Relaxed structures: Fd-3m TiW(111) [bcc (111)] on P63/mcm Nb5N6(0001)

4 cells of TiW(111) on 3 of Nb5N6(0001), with [1-10] along [1-100]; the film is strained by +0.4% and +0.4% in the plane and −0.4% along its normal. The learned potential PET-MAD placed the film on the substrate, for up to three pairs of terminations. DFT then relaxed up to 6 Å on each side of the interface, with the rest of the substrate held and the rest of the film rigid, and the same atoms of each slab alone.

The interface (54 N, 45 Nb, 32 Ti and 32 W atoms), relaxed in r2SCAN+rVV10:
163
Lattice="0 9.0062 0 -7.7996 -4.5031 0 0 0 43.2" pbc="T T F"
Nb -7.798 1.495 6.882
Nb -2.598 1.495 6.882
Nb -5.198 5.999 6.882
N -6.043 -1.56 7.772
N -3.425 0.042 7.779
N -6.124 1.511 7.777
N -0.924 1.511 7.777
N -3.443 2.943 7.772
N -6.025 4.545 7.779
N -0.826 4.545 7.779
N -3.524 6.014 7.777
N -0.843 7.446 7.772
Nb -6.983 -3.019 9.127
Nb -4.318 -1.452 9.128
Nb -6.891 -0.041 9.127
Nb -1.691 -0.041 9.127
Nb -4.383 1.484 9.127
Nb -6.918 3.052 9.128
Nb -1.718 3.052 9.128
Nb -4.291 4.462 9.127
Nb -1.783 5.987 9.127
N -6.072 -1.538 10.442
N -3.432 0.008 10.443
N -6.091 1.524 10.44
N -0.891 1.524 10.44
N -3.472 2.965 10.442
N -6.032 4.511 10.443
N -0.832 4.511 10.443
N -3.491 6.027 10.44
N -0.872 7.468 10.442
Nb -7.796 1.497 11.72
Nb -2.596 1.497 11.72
Nb -5.199 2.998 11.714
Nb 0 2.998 11.714
Nb -5.196 6 11.72
Nb -2.6 7.502 11.714
N -6.915 -2.971 12.99
N -4.315 -1.532 12.99
N -6.969 0 12.99
N -1.77 0 12.99
N -4.315 1.532 12.99
N -6.915 2.971 12.99
N -1.715 2.971 12.99
N -4.369 4.503 12.99
N -1.715 6.035 12.99
Nb -6.043 -1.461 14.32
Nb -3.513 0 14.32
Nb -6.043 1.461 14.32
Nb -0.843 1.461 14.32
Nb -3.443 3.042 14.32
Nb -6.113 4.503 14.32
Nb -0.913 4.503 14.32
Nb -3.443 5.964 14.32
Nb -0.843 7.545 14.32
N -6.915 -2.971 15.651
N -4.315 -1.532 15.651
N -6.969 0 15.651
N -1.77 0 15.651
N -4.315 1.532 15.651
N -6.915 2.971 15.651
N -1.715 2.971 15.651
N -4.369 4.503 15.651
N -1.715 6.035 15.651
Nb -2.598 -1.497 16.924
Nb -7.795 1.505 16.916
Nb -2.598 1.499 16.923
Nb -5.199 3.005 16.93
Nb -0.006 3.002 16.927
Nb -5.201 6.002 16.92
N -6.078 -1.522 18.168
N -3.445 -0.001 18.173
N -6.08 1.519 18.171
N -0.883 1.531 18.189
N -3.48 2.99 18.172
N -6.033 4.503 18.186
N -0.845 4.497 18.172
N -3.472 6.025 18.172
N -0.886 7.476 18.186
Nb -6.952 -3.041 19.487
Nb -4.357 -1.47 19.494
Nb -6.894 -0.003 19.494
Nb -1.694 0 19.489
Nb -4.356 1.461 19.493
Nb -6.958 3.033 19.487
Nb -1.761 3.026 19.522
Nb -4.299 4.51 19.519
Nb -1.746 5.965 19.515
N -6.12 -1.559 20.818
N -3.399 -0.019 20.82
N -6.088 1.568 20.819
N -3.505 2.983 20.815
N -0.838 4.479 20.81
N -3.463 6.039 20.813
N -0.865 1.505 20.917
N -6.068 4.495 20.912
N -0.877 7.503 20.919
Ti -2.627 7.481 21.948
Ti -5.168 3.001 21.958
Ti -0.013 3.037 21.962
Nb -5.177 -2.944 22.105
Nb -7.757 1.449 22.092
Nb -2.663 1.494 22.1
Ti 0.001 0.005 22.37
W -2.599 4.503 23.705
W -6.573 -2.274 24.113
W -2.555 -0.059 24.115
W -6.481 2.312 24.112
W -5.204 -0.01 24.542
W -1.332 2.259 24.556
W -5.177 4.51 24.558
W -1.303 6.719 24.558
Ti -3.872 2.253 25.196
Ti -0.027 4.516 25.198
Ti -3.912 6.717 25.203
Ti -0.014 8.984 25.477
Ti -2.602 4.493 26.315
Ti -6.49 -2.241 26.498
Ti -2.63 0.008 26.507
Ti -6.49 2.223 26.503
W -5.2 0 27.265
W -1.313 2.274 27.298
W -5.174 4.506 27.293
W -1.314 6.73 27.297
W -3.905 2.244 28.2
W -0.005 4.495 28.2
W -3.905 6.747 28.2
W -0.005 8.998 28.2
Ti -6.505 -2.259 29.111
Ti -2.605 -0.008 29.111
Ti -6.505 2.244 29.111
Ti -2.605 4.495 29.111
Ti -5.205 -0.008 30.022
Ti -1.305 2.244 30.022
Ti -5.205 4.495 30.022
Ti -1.305 6.747 30.022
W -3.905 2.244 30.934
W -0.005 4.495 30.934
W -3.905 6.747 30.934
W -0.005 8.998 30.934
W -6.505 -2.26 31.84
W -2.606 -0.008 31.84
W -6.505 2.243 31.84
W -2.606 4.495 31.84
Ti -5.205 -0.009 32.727
Ti -1.305 2.242 32.727
Ti -5.205 4.494 32.727
Ti -1.305 6.745 32.727
Ti -3.905 2.244 33.667
Ti -0.005 4.496 33.667
Ti -3.905 6.747 33.667
Ti -0.005 8.999 33.667
W -6.503 -2.264 34.638
W -2.603 -0.012 34.638
W -6.503 2.239 34.638
W -2.603 4.491 34.638
W -5.202 -0.018 35.327
W -1.302 2.234 35.327
W -5.202 4.486 35.327
W -1.302 6.737 35.327
Ti -3.902 2.241 36.318
Ti -0.002 4.493 36.318
Ti -3.902 6.745 36.318
Ti -0.002 8.996 36.318

The strained slab of Fd-3m TiW(111) [bcc (111)] alone (32 Ti and 32 W atoms), relaxed in r2SCAN+rVV10:
64
Lattice="0 9.0062 0 -7.7996 -4.5031 0 0 0 26.88" pbc="T T F"
Ti -3.902 -2.248 6.692
Ti -0.002 0.003 6.692
Ti -3.902 2.255 6.692
Ti -0.002 4.506 6.692
W -6.496 -2.238 7.689
W -2.596 0.014 7.689
W -6.496 2.265 7.689
W -2.596 4.517 7.689
W -5.206 -0.005 8.37
W -1.306 2.246 8.37
W -5.206 4.498 8.37
W -1.306 6.749 8.37
Ti -3.909 2.242 9.322
Ti -0.01 4.494 9.322
Ti -3.909 6.745 9.322
Ti -0.01 8.997 9.322
Ti -6.5 -2.245 10.255
Ti -2.601 0.006 10.255
Ti -6.5 2.258 10.255
Ti -2.601 4.509 10.255
W -5.203 0.001 11.156
W -1.304 2.253 11.156
W -5.203 4.505 11.156
W -1.304 6.756 11.156
W -3.908 -2.257 12.074
W -0.008 -0.005 12.074
W -3.908 2.247 12.074
W -0.008 4.498 12.074
Ti -6.508 -2.257 12.986
Ti -2.608 -0.005 12.986
Ti -6.508 2.246 12.986
Ti -2.608 4.498 12.986
Ti -5.208 -0.005 13.897
Ti -1.308 2.246 13.897
Ti -5.208 4.498 13.897
Ti -1.308 6.75 13.897
W -3.908 -2.257 14.809
W -0.008 -0.005 14.809
W -3.908 2.247 14.809
W -0.008 4.498 14.809
W -6.508 -2.257 15.715
W -2.609 -0.006 15.715
W -6.508 2.246 15.715
W -2.609 4.497 15.715
Ti -5.208 -0.006 16.602
Ti -1.308 2.245 16.602
Ti -5.208 4.497 16.602
Ti -1.308 6.748 16.602
Ti -3.908 -2.256 17.542
Ti -0.008 -0.004 17.542
Ti -3.908 2.247 17.542
Ti -0.008 4.499 17.542
W -6.506 -2.261 18.513
W -2.606 -0.009 18.513
W -6.506 2.242 18.513
W -2.606 4.494 18.513
W -5.205 -0.015 19.202
W -1.305 2.237 19.202
W -5.205 4.488 19.202
W -1.305 6.74 19.202
Ti -3.905 2.244 20.193
Ti -0.005 4.496 20.193
Ti -3.905 6.747 20.193
Ti -0.005 8.999 20.193

The interface (54 N, 45 Nb, 32 Ti and 32 W atoms), relaxed in r2SCAN+rVV10:
163
Lattice="0 9.0062 0 -7.7996 -4.5031 0 0 0 43.2" pbc="T T F"
Nb -7.798 1.495 7.078
Nb -2.598 1.495 7.078
Nb -5.198 5.999 7.078
N -6.043 -1.56 7.968
N -3.425 0.042 7.975
N -6.124 1.511 7.973
N -0.924 1.511 7.973
N -3.443 2.943 7.968
N -6.025 4.545 7.975
N -0.826 4.545 7.975
N -3.524 6.014 7.973
N -0.843 7.446 7.968
Nb -6.983 -3.019 9.323
Nb -4.318 -1.452 9.324
Nb -6.891 -0.041 9.323
Nb -1.691 -0.041 9.323
Nb -4.383 1.484 9.323
Nb -6.918 3.052 9.324
Nb -1.718 3.052 9.324
Nb -4.291 4.462 9.323
Nb -1.783 5.987 9.323
N -6.072 -1.538 10.637
N -3.432 0.008 10.639
N -6.091 1.524 10.636
N -0.891 1.524 10.636
N -3.472 2.965 10.637
N -6.032 4.511 10.639
N -0.832 4.511 10.639
N -3.491 6.027 10.636
N -0.872 7.468 10.637
Nb -7.796 1.497 11.915
Nb -2.596 1.497 11.915
Nb -5.199 2.998 11.91
Nb 0 2.998 11.91
Nb -5.196 6 11.915
Nb -2.6 7.502 11.91
N -6.915 -2.971 13.186
N -4.315 -1.532 13.186
N -6.969 0 13.186
N -1.77 0 13.186
N -4.315 1.532 13.186
N -6.915 2.971 13.186
N -1.715 2.971 13.186
N -4.369 4.503 13.186
N -1.715 6.035 13.186
Nb -6.043 -1.461 14.516
Nb -3.513 0 14.516
Nb -6.043 1.461 14.516
Nb -0.843 1.461 14.516
Nb -3.443 3.042 14.516
Nb -6.113 4.503 14.516
Nb -0.913 4.503 14.516
Nb -3.443 5.964 14.516
Nb -0.843 7.545 14.516
N -6.915 -2.971 15.846
N -4.315 -1.532 15.846
N -6.969 0 15.846
N -1.77 0 15.846
N -4.315 1.532 15.846
N -6.915 2.971 15.846
N -1.715 2.971 15.846
N -4.369 4.503 15.846
N -1.715 6.035 15.846
Nb -7.796 -1.495 17.123
Nb -2.607 -1.497 17.127
Nb -2.597 1.502 17.112
Nb -5.204 3 17.123
Nb -5.193 6.002 17.115
Nb -0.001 6.001 17.118
N -6.085 -1.519 18.388
N -3.445 -0.005 18.388
N -6.074 1.522 18.389
N -0.876 1.513 18.367
N -3.484 2.973 18.382
N -6.053 4.5 18.368
N -0.839 4.501 18.384
N -3.482 6.028 18.383
N -0.876 7.492 18.363
Nb -6.951 -3.037 19.701
Nb -4.362 -1.482 19.716
Nb -6.902 0.007 19.716
Nb -1.704 -0.002 19.705
Nb -4.342 1.464 19.712
Nb -6.955 3.025 19.705
Nb -1.755 3.028 19.675
Nb -4.301 4.503 19.675
Nb -1.753 5.968 19.673
N -0.876 1.552 20.991
N -6.019 4.482 20.992
N -0.914 7.464 20.994
N -6.071 -1.451 21.093
N -3.519 -0.03 21.089
N -6.023 1.472 21.091
N -3.475 3.008 21.105
N -0.874 4.493 21.104
N -3.454 6.002 21.104
Ti -2.573 -1.485 22.17
Ti -5.229 3.016 22.157
Ti -0.006 2.981 22.157
Nb -2.548 1.47 22.274
Nb -7.796 1.563 22.293
Nb -5.244 5.974 22.276
Ti -2.601 4.501 22.54
Ti -5.201 -0.009 22.684
Ti -1.371 2.398 24.29
Ti -5.03 4.46 24.293
Ti -1.435 6.572 24.297
W -0.016 8.97 24.501
W -3.957 -2.206 24.623
W -7.726 -0.015 24.618
W -3.938 2.167 24.62
W -6.488 -2.259 25.228
W -2.618 -0.005 25.249
W -6.509 2.22 25.256
W -2.611 4.474 25.65
Ti -5.212 -0.026 26.25
Ti -1.258 2.18 26.565
Ti -5.273 4.487 26.566
Ti -1.284 6.801 26.564
Ti 0 8.994 27.206
Ti -3.918 -2.221 27.284
Ti -7.759 0.006 27.281
Ti -3.906 2.224 27.269
W -6.49 -2.241 28.233
W -2.59 0.01 28.233
W -6.49 2.262 28.233
W -2.59 4.513 28.233
W -5.19 0.01 29.144
W -1.291 2.262 29.144
W -5.19 4.513 29.144
W -1.291 6.765 29.144
Ti -7.79 -4.493 30.056
Ti -3.89 -2.241 30.056
Ti -7.79 0.01 30.056
Ti -3.89 2.262 30.056
Ti -6.49 -2.241 30.967
Ti -2.59 0.01 30.967
Ti -6.49 2.262 30.967
Ti -2.59 4.513 30.967
W -5.192 0.009 31.87
W -1.292 2.261 31.87
W -5.192 4.513 31.87
W -1.292 6.764 31.87
W -7.792 -4.495 32.772
W -3.892 -2.243 32.772
W -7.792 0.008 32.772
W -3.892 2.26 32.772
Ti -6.492 -2.243 33.663
Ti -2.592 0.008 33.663
Ti -6.492 2.26 33.663
Ti -2.592 4.512 33.663
Ti -5.19 0.006 34.731
Ti -1.29 2.258 34.731
Ti -5.19 4.509 34.731
Ti -1.29 6.761 34.731
W -7.79 0.003 35.415
W -3.89 2.254 35.415
W -7.79 4.506 35.415
W -3.89 6.757 35.415
W -6.494 -2.248 36.121
W -2.594 0.004 36.121
W -6.494 2.255 36.121
W -2.594 4.507 36.121

The strained slab of Fd-3m TiW(111) [bcc (111)] alone (32 Ti and 32 W atoms), relaxed in r2SCAN+rVV10:
64
Lattice="0 9.0062 0 -7.7996 -4.5031 0 0 0 26.88" pbc="T T F"
Ti -6.49 -2.228 6.814
Ti -2.59 0.023 6.814
Ti -6.49 2.275 6.814
Ti -2.59 4.526 6.814
Ti -5.223 -0.039 7.754
Ti -1.323 2.213 7.754
Ti -5.223 4.464 7.754
Ti -1.323 6.716 7.754
W -3.931 2.199 8.481
W -0.031 4.45 8.481
W -3.931 6.702 8.481
W -0.031 8.953 8.481
W -6.523 -2.291 9.394
W -2.623 -0.04 9.394
W -6.523 2.212 9.394
W -2.623 4.463 9.394
Ti -5.23 -0.052 10.362
Ti -1.33 2.199 10.362
Ti -5.23 4.451 10.362
Ti -1.33 6.702 10.362
Ti -3.92 2.217 11.213
Ti -0.02 4.469 11.213
Ti -3.92 6.72 11.213
Ti -0.02 8.972 11.213
W -6.509 -2.267 12.149
W -2.609 -0.015 12.149
W -6.509 2.236 12.149
W -2.609 4.488 12.149
W -5.209 -0.015 13.06
W -1.309 2.236 13.06
W -5.209 4.488 13.06
W -1.309 6.74 13.06
Ti -3.909 2.236 13.972
Ti -0.009 4.488 13.972
Ti -3.909 6.74 13.972
Ti -0.009 8.991 13.972
Ti -6.509 -2.267 14.883
Ti -2.609 -0.015 14.883
Ti -6.509 2.236 14.883
Ti -2.609 4.488 14.883
W -5.21 -0.016 15.786
W -1.311 2.236 15.786
W -5.21 4.487 15.786
W -1.311 6.739 15.786
W -3.911 2.234 16.688
W -0.011 4.486 16.688
W -3.911 6.737 16.688
W -0.011 8.989 16.688
Ti -6.511 -2.269 17.579
Ti -2.611 -0.017 17.579
Ti -6.511 2.235 17.579
Ti -2.611 4.486 17.579
Ti -5.208 -0.019 18.648
Ti -1.308 2.232 18.648
Ti -5.208 4.484 18.648
Ti -1.308 6.735 18.648
W -3.909 2.229 19.331
W -0.009 4.48 19.331
W -3.909 6.732 19.331
W -0.009 8.983 19.331
W -6.512 -2.273 20.037
W -2.612 -0.022 20.037
W -6.512 2.23 20.037
W -2.612 4.481 20.037
